Relaxed structures from a DFT study of a Se vacancy near the interface of h-BN on monolayer WSe2

They can include metastable forms and reference structures, such as a clean host or a free molecule. Learned potentials proposed many of the starting structures, and made any amorphous part.

A periodic cell (B84N84Se31W16, charge -4), relaxed in r2SCAN+rVV10:
215
Lattice="13.1978 0 0 0 11.4296 0 0 0 16.7688" pbc="T T T"
Se 6.796 2.959 1.473
Se 5.165 5.794 1.476
Se 11.834 5.819 1.532
Se 10.155 8.667 1.536
Se 8.465 0.12 1.555
Se 11.8 0.102 1.552
Se 1.92 0.191 1.596
Se 5.118 0.258 1.649
Se 0.335 2.939 1.585
Se 10.15 2.977 1.56
Se 8.419 5.769 1.644
Se 0.281 8.655 1.558
Se 3.545 8.668 1.567
Se 6.824 8.681 1.554
Se 1.995 5.674 1.663
W 8.468 2.031 3.209
W 11.807 2.006 3.219
W 10.215 4.885 3.219
W 1.92 7.704 3.232
W 5.196 7.699 3.225
W 11.805 7.709 3.212
W 8.504 7.764 3.21
W 0.252 10.576 3.222
W 3.49 10.569 3.247
W 6.823 10.592 3.214
W 10.138 10.575 3.2
W 1.894 2.017 3.345
W 5.202 2.256 3.287
W 3.765 4.749 3.292
W 0.203 4.816 3.251
W 6.644 4.76 3.263
Se 8.447 5.789 4.814
Se 1.869 0.081 4.926
Se 8.48 0.113 4.851
Se 11.778 0.091 4.873
Se 5.171 0.174 4.856
Se 0.211 2.941 4.936
Se 10.138 2.964 4.862
Se 1.948 5.755 4.861
Se 11.807 5.838 4.922
Se 0.255 8.656 4.877
Se 3.55 8.66 4.894
Se 6.842 8.687 4.873
Se 10.154 8.68 4.874
Se 3.517 2.939 5.032
Se 6.883 2.912 4.996
Se 5.175 5.875 5.007
B 9.038 0.505 8.333
N 10.452 0.778 8.346
B 6.681 1.323 8.349
B 8.096 5.404 8.338
B 12.339 6.22 8.333
B 9.981 7.036 8.325
N 11.396 7.31 8.339
B 7.623 7.853 8.343
N 9.038 8.125 8.34
B 11.867 8.67 8.342
B 9.51 9.485 8.329
N 10.925 9.759 8.345
B 4.797 11.12 8.348
B 11.396 11.12 8.333
B 2.44 0.505 8.361
N 3.853 0.778 8.378
B 0.084 1.322 8.352
N 1.497 1.595 8.376
N 8.096 1.595 8.356
B 4.324 2.139 8.387
B 10.923 2.139 8.352
N 5.738 2.41 8.389
N 12.337 2.41 8.368
B 1.97 2.956 8.384
B 8.567 2.956 8.355
N 3.382 3.228 8.447
N 9.981 3.228 8.387
B 6.21 3.771 8.372
B 12.811 3.771 8.353
N 1.026 4.044 8.377
N 7.625 4.044 8.371
B 3.854 4.587 8.402
B 10.453 4.587 8.357
N 5.268 4.858 8.404
N 11.867 4.858 8.366
B 1.499 5.404 8.354
N 2.913 5.676 8.393
N 9.512 5.676 8.355
B 5.738 6.219 8.356
N 0.554 6.493 8.357
N 7.152 6.493 8.354
B 3.383 7.036 8.359
N 4.797 7.31 8.375
B 1.025 7.853 8.356
N 2.439 8.124 8.368
B 5.268 8.67 8.36
N 0.083 8.942 8.388
N 6.682 8.942 8.385
B 2.912 9.485 8.357
N 4.325 9.759 8.367
B 0.555 10.302 8.368
B 7.153 10.302 8.355
N 1.969 10.573 8.386
N 8.568 10.573 8.354
N 6.212 11.391 8.368
N 12.811 11.391 8.366
N 2.441 0.504 11.649
N 9.04 0.504 11.619
B 3.856 0.777 11.65
B 10.454 0.776 11.621
N 0.085 1.321 11.639
N 6.683 1.321 11.635
B 1.499 1.593 11.65
B 8.097 1.593 11.626
N 10.926 2.137 11.624
B 5.741 2.409 11.645
B 12.34 2.409 11.634
N 8.569 2.953 11.624
B 9.983 3.226 11.623
N 6.212 3.77 11.641
N 12.811 3.77 11.638
B 1.027 4.042 11.649
B 7.626 4.042 11.63
N 10.454 4.586 11.622
B 5.269 4.858 11.646
B 11.868 4.858 11.629
N 1.498 5.403 11.647
N 8.097 5.403 11.623
B 2.913 5.675 11.65
B 9.511 5.675 11.62
N 5.741 6.219 11.637
N 12.34 6.219 11.628
B 0.556 6.491 11.636
B 7.155 6.491 11.627
N 3.384 7.035 11.643
N 9.983 7.035 11.617
B 4.798 7.308 11.638
B 11.397 7.308 11.621
N 1.027 7.852 11.634
N 7.626 7.852 11.62
B 2.442 8.124 11.639
B 9.04 8.124 11.617
N 5.269 8.668 11.633
N 11.868 8.668 11.62
B 0.085 8.94 11.629
B 6.683 8.94 11.626
N 2.913 9.485 11.639
N 9.512 9.485 11.615
B 4.327 9.757 11.638
B 10.926 9.757 11.618
N 0.556 10.301 11.633
N 7.155 10.301 11.624
B 1.97 10.573 11.64
B 8.569 10.573 11.619
N 4.798 11.118 11.642
N 11.397 11.117 11.621
B 6.212 11.39 11.634
B 12.811 11.389 11.631
N 4.327 2.137 11.656
N 1.97 2.953 11.658
B 3.384 3.226 11.656
N 3.855 4.586 11.656
N 9.989 3.218 14.844
N 6.689 8.933 14.849
B 2.447 0.495 14.949
B 9.046 0.496 14.898
N 3.861 0.768 14.94
N 10.46 0.768 14.885
B 0.091 1.312 14.927
B 6.69 1.313 14.917
N 1.505 1.585 14.938
N 8.104 1.585 14.885
B 10.931 2.13 14.892
N 5.746 2.4 14.904
N 12.345 2.4 14.903
B 8.575 2.946 14.883
B 6.219 3.761 14.911
B 12.818 3.761 14.927
N 1.034 4.035 14.939
N 7.633 4.035 14.875
B 3.863 4.578 14.943
B 10.461 4.577 14.88
N 5.276 4.848 14.894
N 11.875 4.849 14.884
B 8.104 5.395 14.9
N 2.921 5.666 14.919
N 9.52 5.667 14.876
B 5.747 6.21 14.915
B 12.346 6.21 14.92
N 0.562 6.483 14.918
N 7.161 6.483 14.885
B 3.391 7.027 14.926
B 9.989 7.027 14.9
N 4.805 7.3 14.896
N 11.404 7.3 14.893
B 1.033 7.844 14.908
B 7.631 7.843 14.885
N 2.447 8.115 14.902
N 9.046 8.115 14.877
B 5.276 8.66 14.897
B 11.876 8.661 14.889
N 0.091 8.933 14.855
B 2.92 9.475 14.92
B 9.518 9.476 14.89
N 4.334 9.749 14.906
N 10.933 9.749 14.877
B 0.563 10.292 14.891
B 7.161 10.292 14.884
N 1.977 10.563 14.901
N 8.576 10.564 14.869
B 4.805 11.11 14.936
B 11.404 11.11 14.9
N 6.22 11.381 14.899
N 12.819 11.381 14.884
B 4.334 2.128 14.954
B 1.976 2.946 14.968
N 3.39 3.217 14.964
B 1.507 5.395 14.951

A periodic cell (B84N84Se31W16, charge -4), relaxed in r2SCAN+rVV10:
215
Lattice="13.1978 0 0 0 11.4296 0 0 0 16.7688" pbc="T T T"
Se 5.813 0.861 1.41
Se 12.5 0.793 1.48
Se 10.802 3.612 1.548
Se 2.608 6.393 1.511
Se 9.117 6.462 1.54
Se 10.807 9.317 1.545
Se 9.118 0.717 1.589
Se 2.649 0.782 1.608
Se 1.056 3.617 1.598
Se 5.745 6.377 1.645
Se 12.48 6.434 1.578
Se 0.924 9.308 1.554
Se 7.47 9.313 1.561
Se 4.182 9.358 1.615
Se 7.36 3.579 1.651
W 12.473 2.64 3.2
W 2.795 2.725 3.238
W 9.145 2.657 3.212
W 10.763 5.52 3.211
W 2.517 8.284 3.23
W 5.833 8.356 3.242
W 9.156 8.352 3.208
W 12.458 8.368 3.209
W 0.852 11.233 3.208
W 10.901 11.249 3.19
W 7.327 11.263 3.215
W 5.73 2.499 3.335
W 4.065 5.459 3.348
W 7.496 5.532 3.252
W 1.005 5.561 3.252
W 4.411 11.333 3.261
Se 9.144 0.71 4.812
Se 2.579 0.751 4.842
Se 0.97 3.578 4.847
Se 12.482 0.785 4.904
Se 7.492 3.585 4.884
Se 10.816 3.601 4.858
Se 5.822 6.462 4.912
Se 9.15 6.48 4.904
Se 12.449 6.452 4.869
Se 0.905 9.33 4.869
Se 4.174 9.344 4.87
Se 7.503 9.323 4.869
Se 10.807 9.335 4.856
Se 4.258 3.619 5.05
Se 2.553 6.5 5.012
Se 5.918 0.762 5.102
B 2.253 0.323 8.344
B 8.85 0.324 8.334
N 10.266 0.594 8.343
B 13.094 1.139 8.325
B 10.736 1.955 8.321
N 12.15 2.228 8.334
N 9.792 3.043 8.346
B 12.623 3.589 8.337
B 10.265 4.404 8.329
N 11.679 4.677 8.337
B 12.151 6.038 8.324
B 9.793 6.853 8.327
N 11.207 7.126 8.34
B 0.839 7.67 8.34
B 7.436 7.67 8.344
N 8.851 7.943 8.344
B 11.678 8.487 8.339
N 13.092 8.758 8.349
B 9.322 9.304 8.34
B 0.367 10.119 8.332
B 11.208 10.935 8.341
N 12.622 11.206 8.348
N 3.667 0.594 8.391
B 6.493 1.138 8.371
N 1.309 1.411 8.357
N 7.907 1.411 8.368
B 4.137 1.955 8.383
N 5.551 2.228 8.403
B 1.78 2.772 8.371
B 8.378 2.772 8.358
N 3.193 3.042 8.406
B 6.023 3.588 8.389
N 0.837 3.861 8.394
N 7.437 3.861 8.409
B 3.666 4.403 8.384
N 5.081 4.677 8.4
B 1.31 5.22 8.371
B 7.908 5.22 8.367
N 2.724 5.491 8.399
N 9.322 5.492 8.357
B 5.551 6.037 8.366
N 0.368 6.309 8.358
N 6.967 6.309 8.377
B 3.195 6.853 8.361
N 4.608 7.126 8.381
N 2.252 7.943 8.366
B 5.079 8.486 8.373
N 6.493 8.758 8.373
B 2.724 9.303 8.36
N 4.137 9.575 8.411
N 10.736 9.575 8.371
B 6.965 10.119 8.364
N 1.781 10.392 8.353
N 8.38 10.392 8.354
B 4.609 10.935 8.394
N 6.023 11.205 8.415
N 2.256 0.325 11.631
N 8.855 0.325 11.619
B 3.67 0.597 11.638
B 10.268 0.597 11.614
N 6.498 1.141 11.636
N 13.097 1.141 11.618
B 1.313 1.413 11.628
B 7.912 1.413 11.628
N 4.141 1.958 11.645
N 10.74 1.958 11.614
B 5.555 2.23 11.643
B 12.154 2.23 11.617
N 1.784 2.774 11.635
N 8.383 2.774 11.628
B 3.198 3.046 11.643
B 9.797 3.046 11.62
N 6.026 3.591 11.646
N 12.625 3.59 11.62
B 0.842 3.863 11.629
B 7.44 3.863 11.636
N 3.67 4.407 11.648
N 10.269 4.407 11.618
B 5.084 4.679 11.647
B 11.683 4.679 11.618
N 1.313 5.223 11.631
N 7.912 5.223 11.633
B 2.727 5.495 11.64
B 9.326 5.495 11.623
N 5.555 6.04 11.645
N 12.154 6.04 11.617
B 0.37 6.312 11.623
B 6.969 6.312 11.636
N 3.198 6.856 11.639
N 9.797 6.856 11.618
B 4.612 7.128 11.641
B 11.211 7.128 11.615
N 0.842 7.672 11.622
N 7.441 7.672 11.63
B 2.256 7.945 11.63
B 8.854 7.945 11.621
N 5.084 8.489 11.636
N 11.683 8.489 11.611
B 6.498 8.761 11.632
B 13.097 8.761 11.616
N 2.727 9.305 11.63
N 9.326 9.305 11.616
B 4.141 9.578 11.635
B 10.74 9.577 11.612
N 0.37 10.122 11.616
N 6.969 10.122 11.629
B 1.784 10.394 11.625
B 8.383 10.394 11.621
N 4.612 10.938 11.636
N 11.211 10.938 11.61
B 6.026 11.21 11.634
B 12.625 11.21 11.614
N 10.748 9.574 14.836
B 2.265 0.321 14.917
B 8.863 0.321 14.898
N 3.679 0.592 14.886
N 10.278 0.592 14.871
B 6.505 1.136 14.901
B 13.105 1.136 14.904
N 1.321 1.409 14.902
N 7.919 1.409 14.883
B 4.15 1.952 14.924
B 10.748 1.953 14.895
N 5.563 2.226 14.893
N 12.162 2.226 14.883
B 1.792 2.77 14.916
B 8.39 2.769 14.893
N 3.206 3.041 14.93
N 9.805 3.041 14.879
B 6.035 3.586 14.921
B 12.635 3.587 14.89
N 0.85 3.858 14.862
N 7.449 3.859 14.874
B 3.678 4.402 14.937
B 10.277 4.401 14.898
N 5.092 4.674 14.94
N 11.691 4.675 14.882
B 1.322 5.218 14.89
B 7.92 5.218 14.905
N 2.735 5.489 14.889
N 9.335 5.49 14.882
B 5.563 6.036 14.946
B 12.163 6.036 14.9
N 0.38 6.307 14.877
N 6.978 6.307 14.914
B 3.206 6.851 14.922
B 9.805 6.851 14.904
N 4.62 7.124 14.913
N 11.219 7.124 14.881
B 0.85 7.668 14.9
B 7.448 7.668 14.917
N 2.264 7.941 14.895
N 8.863 7.941 14.892
B 5.09 8.485 14.9
B 11.69 8.485 14.877
N 6.505 8.755 14.885
N 13.104 8.756 14.872
B 2.736 9.301 14.898
B 9.334 9.302 14.883
N 4.149 9.573 14.855
B 0.379 10.116 14.893
B 6.977 10.117 14.889
N 1.793 10.39 14.891
N 8.392 10.39 14.878
B 4.621 10.933 14.879
B 11.22 10.933 14.867
N 6.035 11.204 14.855
N 12.634 11.204 14.863

A periodic cell (B84N84Se31W16, charge -3, net moment 1 μB), relaxed in r2SCAN+rVV10:
215
Lattice="13.1978 0 0 0 11.4296 0 0 0 16.7688" pbc="T T T"
Se 5.061 0.392 1.527
Se 11.727 0.359 1.53
Se 10.031 3.207 1.545
Se 1.823 5.981 1.506
Se 8.346 6.041 1.548
Se 10.033 8.903 1.546
Se 8.373 0.34 1.556
Se 1.883 0.445 1.581
Se 0.258 3.232 1.592
Se 6.591 3.159 1.636
Se 11.704 6.038 1.58
Se 0.164 8.912 1.551
Se 3.418 8.928 1.605
Se 6.699 8.894 1.559
Se 4.964 5.945 1.658
W 8.382 2.243 3.217
W 11.695 2.249 3.202
W 2.013 2.372 3.235
W 9.997 5.106 3.215
W 1.762 7.883 3.231
W 5.064 7.944 3.241
W 8.371 7.946 3.21
W 11.692 7.969 3.209
W 0.164 10.839 3.204
W 6.707 10.815 3.22
W 10.065 10.826 3.193
W 4.963 2.143 3.338
W 3.254 5.026 3.346
W 6.729 5.093 3.252
W 0.222 5.169 3.256
W 3.515 10.877 3.258
Se 8.401 0.332 4.855
Se 1.799 0.4 4.865
Se 11.714 0.353 4.856
Se 0.181 3.188 4.856
Se 6.722 3.167 4.893
Se 10.047 3.195 4.867
Se 5.044 6.032 4.899
Se 8.376 6.06 4.9
Se 11.673 6.058 4.873
Se 0.143 8.939 4.867
Se 3.41 8.917 4.877
Se 6.73 8.901 4.877
Se 10.034 8.92 4.86
Se 5.138 0.305 4.985
Se 1.774 6.092 5.018
Se 3.483 3.209 5.071
B 9.073 0.434 8.333
N 10.487 0.706 8.338
B 0.119 1.251 8.341
B 10.959 2.067 8.345
N 12.372 2.338 8.35
B 12.846 3.699 8.348
B 8.131 5.332 8.346
B 10.016 6.965 8.333
N 9.073 8.053 8.343
B 9.545 9.414 8.329
N 10.96 9.687 8.341
N 8.602 10.502 8.348
B 11.431 11.048 8.326
N 12.846 11.319 8.344
B 2.474 0.434 8.363
N 3.888 0.706 8.392
B 6.716 1.25 8.36
N 1.532 1.524 8.379
N 8.13 1.523 8.357
B 4.359 2.067 8.405
N 5.773 2.338 8.389
B 2.005 2.884 8.399
B 8.602 2.884 8.357
N 10.016 3.155 8.381
B 6.245 3.699 8.367
N 1.062 3.972 8.388
N 7.66 3.972 8.368
B 3.889 4.514 8.409
B 10.488 4.515 8.352
N 5.303 4.787 8.391
N 11.902 4.787 8.357
B 1.532 5.332 8.379
N 2.947 5.604 8.402
N 9.546 5.604 8.351
B 5.772 6.148 8.36
B 12.373 6.148 8.352
N 0.588 6.421 8.384
N 7.187 6.421 8.361
B 3.417 6.964 8.37
N 4.831 7.238 8.378
N 11.43 7.238 8.354
B 1.06 7.781 8.373
B 7.658 7.781 8.355
N 2.474 8.053 8.374
B 5.303 8.598 8.372
B 11.902 8.598 8.351
N 0.118 8.87 8.389
N 6.717 8.87 8.395
B 2.946 9.414 8.355
N 4.361 9.687 8.375
B 0.59 10.23 8.355
B 7.188 10.23 8.365
N 2.004 10.502 8.364
B 4.831 11.048 8.368
N 6.247 11.319 8.381
N 3.417 3.155 8.46
N 2.471 0.437 11.646
N 9.07 0.437 11.619
B 10.484 0.71 11.617
N 0.114 1.254 11.632
N 6.713 1.254 11.64
B 1.528 1.526 11.645
B 8.127 1.526 11.629
N 10.955 2.07 11.62
B 12.369 2.342 11.628
N 8.598 2.886 11.628
B 10.012 3.159 11.623
N 6.242 3.703 11.649
N 12.84 3.703 11.634
B 1.057 3.975 11.646
B 7.655 3.975 11.636
N 10.484 4.519 11.621
B 11.898 4.791 11.626
N 1.528 5.336 11.646
N 8.127 5.336 11.63
B 9.541 5.608 11.622
N 5.77 6.152 11.645
N 12.369 6.152 11.625
B 0.586 6.424 11.634
B 7.184 6.424 11.633
N 3.413 6.969 11.646
N 10.012 6.968 11.617
B 4.827 7.241 11.643
B 11.427 7.241 11.618
N 1.057 7.785 11.631
N 7.656 7.785 11.625
B 2.471 8.057 11.638
B 9.069 8.057 11.618
N 5.299 8.601 11.637
N 11.898 8.601 11.616
B 0.114 8.873 11.623
B 6.713 8.873 11.63
N 2.942 9.418 11.638
N 9.541 9.418 11.614
B 4.356 9.69 11.64
B 10.955 9.69 11.614
N 0.585 10.234 11.625
N 7.184 10.234 11.627
B 2 10.506 11.636
B 8.598 10.506 11.62
N 4.827 11.05 11.644
N 11.426 11.05 11.615
B 6.241 11.323 11.637
B 12.841 11.323 11.623
B 3.885 0.71 11.651
N 4.356 2.07 11.66
B 5.77 2.342 11.651
N 1.999 2.886 11.656
B 3.413 3.159 11.659
N 3.885 4.519 11.662
B 5.299 4.791 11.653
B 2.942 5.608 11.653
N 10.015 3.156 14.846
N 0.117 8.871 14.84
B 2.472 0.434 14.933
B 9.072 0.435 14.893
N 3.886 0.707 14.924
N 10.485 0.707 14.877
B 0.117 1.251 14.914
B 6.715 1.251 14.918
N 1.53 1.524 14.918
N 8.129 1.524 14.888
B 10.957 2.068 14.882
N 5.772 2.338 14.928
N 12.371 2.339 14.898
B 2.001 2.885 14.948
B 8.602 2.884 14.891
B 6.244 3.699 14.943
B 12.844 3.7 14.915
N 1.06 3.974 14.914
N 7.659 3.973 14.908
B 10.487 4.516 14.882
N 5.302 4.788 14.937
N 11.9 4.788 14.885
B 1.531 5.334 14.923
B 8.13 5.334 14.911
N 2.946 5.605 14.918
N 9.545 5.605 14.885
B 5.772 6.149 14.93
B 12.371 6.149 14.896
N 0.587 6.422 14.884
N 7.186 6.422 14.897
B 3.416 6.966 14.925
B 10.015 6.966 14.894
N 4.83 7.239 14.912
N 11.429 7.239 14.875
B 1.058 7.782 14.884
B 7.657 7.782 14.884
N 2.472 8.053 14.898
N 9.071 8.054 14.878
B 5.301 8.599 14.896
B 11.901 8.599 14.871
N 6.715 8.871 14.85
B 2.945 9.414 14.915
B 9.544 9.415 14.887
N 4.359 9.688 14.898
N 10.958 9.688 14.87
B 0.589 10.23 14.884
B 7.186 10.231 14.882
N 2.002 10.502 14.899
N 8.601 10.503 14.876
B 4.83 11.048 14.921
B 11.43 11.048 14.889
N 6.245 11.319 14.894
N 12.844 11.32 14.883
B 4.358 2.066 14.954
N 3.416 3.156 14.964
B 3.888 4.517 14.955

A periodic cell (B84N84Se31W16, charge -3, net moment 1 μB), relaxed in r2SCAN+rVV10:
215
Lattice="13.1978 0 0 0 11.4296 0 0 0 16.7688" pbc="T T T"
Se 11.663 0.319 1.533
Se 0.159 3.203 1.547
Se 9.968 3.167 1.549
Se 1.739 5.962 1.491
Se 8.276 6.004 1.54
Se 0.1 8.875 1.544
Se 9.97 8.866 1.545
Se 8.313 0.299 1.555
Se 1.804 0.439 1.604
Se 5.001 0.38 1.57
Se 6.561 3.126 1.609
Se 11.636 5.995 1.586
Se 3.369 8.886 1.579
Se 6.637 8.854 1.552
Se 4.903 5.882 1.652
W 8.32 2.203 3.219
W 11.643 2.217 3.2
W 1.839 2.406 3.25
W 6.684 5.027 3.249
W 0.161 5.098 3.248
W 9.914 5.072 3.215
W 1.716 7.877 3.218
W 5 7.9 3.229
W 8.305 7.905 3.206
W 11.631 7.933 3.206
W 0.098 10.794 3.204
W 3.433 10.811 3.246
W 6.656 10.768 3.22
W 9.998 10.787 3.194
W 3.157 4.944 3.3
W 4.989 2.171 3.354
Se 8.339 0.288 4.863
Se 11.652 0.312 4.853
Se 1.739 0.367 4.859
Se 6.699 3.137 4.923
Se 0.082 3.157 4.893
Se 9.987 3.155 4.863
Se 4.96 5.967 4.869
Se 8.304 6.026 4.906
Se 11.613 6.014 4.859
Se 0.085 8.891 4.866
Se 3.362 8.871 4.875
Se 6.663 8.852 4.874
Se 9.972 8.879 4.854
Se 5.061 0.263 4.951
Se 3.416 3.147 5.05
Se 1.723 6.055 4.985
B 9.092 0.446 8.33
N 10.506 0.718 8.34
B 0.138 1.262 8.34
B 10.978 2.079 8.348
B 12.865 3.711 8.348
B 8.15 5.344 8.344
N 9.565 5.616 8.348
B 12.392 6.16 8.345
B 10.036 6.977 8.329
N 11.449 7.25 8.346
N 9.092 8.065 8.341
B 11.922 8.61 8.344
B 2.965 9.425 8.347
B 9.564 9.425 8.325
N 10.979 9.699 8.334
B 0.61 10.242 8.35
N 8.622 10.514 8.344
B 11.45 11.06 8.324
N 12.865 11.331 8.341
B 2.493 0.446 8.356
N 3.907 0.718 8.382
B 6.735 1.262 8.352
N 1.551 1.535 8.374
N 8.15 1.535 8.352
B 4.378 2.079 8.396
N 5.792 2.35 8.383
N 12.392 2.35 8.355
B 2.024 2.895 8.391
B 8.622 2.896 8.355
N 10.036 3.167 8.381
B 6.265 3.711 8.363
N 1.081 3.984 8.38
N 7.68 3.984 8.365
B 3.908 4.526 8.397
B 10.508 4.527 8.35
N 5.322 4.798 8.384
N 11.921 4.799 8.355
B 1.552 5.344 8.369
N 2.966 5.615 8.388
B 5.792 6.16 8.353
N 0.607 6.433 8.376
N 7.206 6.433 8.361
B 3.436 6.976 8.358
N 4.85 7.25 8.366
B 1.079 7.793 8.366
B 7.677 7.793 8.352
N 2.493 8.064 8.367
B 5.322 8.61 8.361
N 0.137 8.882 8.383
N 6.736 8.882 8.387
N 4.38 9.699 8.361
B 7.207 10.242 8.356
N 2.023 10.514 8.36
B 4.85 11.06 8.355
N 6.266 11.331 8.366
N 3.437 3.167 8.45
N 2.489 0.45 11.641
N 9.088 0.45 11.616
B 3.903 0.722 11.646
B 10.502 0.722 11.614
N 0.133 1.266 11.628
N 6.731 1.266 11.635
B 1.547 1.538 11.641
B 8.145 1.538 11.625
N 10.974 2.082 11.617
B 5.789 2.355 11.646
B 12.388 2.355 11.624
N 8.617 2.899 11.624
B 10.031 3.171 11.619
N 6.26 3.715 11.643
N 12.859 3.715 11.629
B 1.075 3.987 11.64
B 7.674 3.987 11.631
N 10.502 4.532 11.617
B 5.317 4.804 11.646
B 11.916 4.804 11.621
N 1.547 5.348 11.639
N 8.146 5.348 11.624
B 2.961 5.62 11.645
B 9.559 5.62 11.617
N 5.789 6.165 11.638
N 12.388 6.165 11.619
B 0.604 6.437 11.627
B 7.203 6.437 11.627
N 3.432 6.981 11.639
N 10.031 6.981 11.612
B 4.846 7.253 11.636
B 11.445 7.253 11.613
N 1.075 7.797 11.624
N 7.674 7.797 11.62
B 2.489 8.069 11.631
B 9.088 8.069 11.613
N 5.317 8.614 11.631
N 11.916 8.614 11.611
B 0.133 8.886 11.618
B 6.731 8.886 11.625
N 2.961 9.43 11.632
N 9.56 9.43 11.61
B 4.375 9.702 11.634
B 10.974 9.702 11.61
N 0.604 10.247 11.621
N 7.203 10.247 11.623
B 2.018 10.519 11.631
B 8.617 10.519 11.616
N 4.846 11.063 11.639
N 11.445 11.063 11.612
B 6.26 11.335 11.633
B 12.859 11.335 11.62
N 4.375 2.082 11.655
N 2.018 2.899 11.65
B 3.432 3.171 11.653
N 3.903 4.532 11.654
N 10.031 3.169 14.841
N 0.133 8.884 14.835
N 6.732 8.884 14.847
B 2.488 0.447 14.934
B 9.088 0.448 14.891
N 3.902 0.72 14.927
N 10.502 0.72 14.872
B 0.133 1.264 14.91
B 6.732 1.264 14.919
N 1.546 1.537 14.917
N 8.146 1.537 14.888
B 10.974 2.081 14.875
N 5.788 2.351 14.924
N 12.387 2.352 14.887
B 2.018 2.897 14.945
B 8.618 2.898 14.887
B 6.261 3.712 14.935
B 12.86 3.713 14.907
N 1.076 3.986 14.909
N 7.676 3.986 14.901
B 3.904 4.53 14.949
B 10.503 4.529 14.876
N 5.319 4.801 14.927
N 11.917 4.801 14.876
B 1.547 5.347 14.915
B 8.146 5.346 14.903
N 2.962 5.618 14.912
N 9.561 5.618 14.879
B 5.788 6.162 14.921
B 12.388 6.162 14.887
N 0.603 6.435 14.871
N 7.202 6.435 14.886
B 3.432 6.978 14.918
B 10.031 6.979 14.888
N 4.846 7.252 14.907
N 11.445 7.252 14.871
B 1.075 7.795 14.875
B 7.673 7.795 14.876
N 2.489 8.066 14.889
N 9.088 8.066 14.871
B 5.318 8.612 14.895
B 11.918 8.612 14.868
B 2.961 9.427 14.912
B 9.56 9.427 14.885
N 4.376 9.7 14.9
N 10.975 9.701 14.87
B 0.605 10.243 14.883
B 7.203 10.243 14.883
N 2.018 10.515 14.899
N 8.617 10.515 14.875
B 4.846 11.061 14.925
B 11.446 11.062 14.888
N 6.261 11.332 14.901
N 12.86 11.332 14.882
B 4.374 2.079 14.953
N 3.432 3.169 14.961
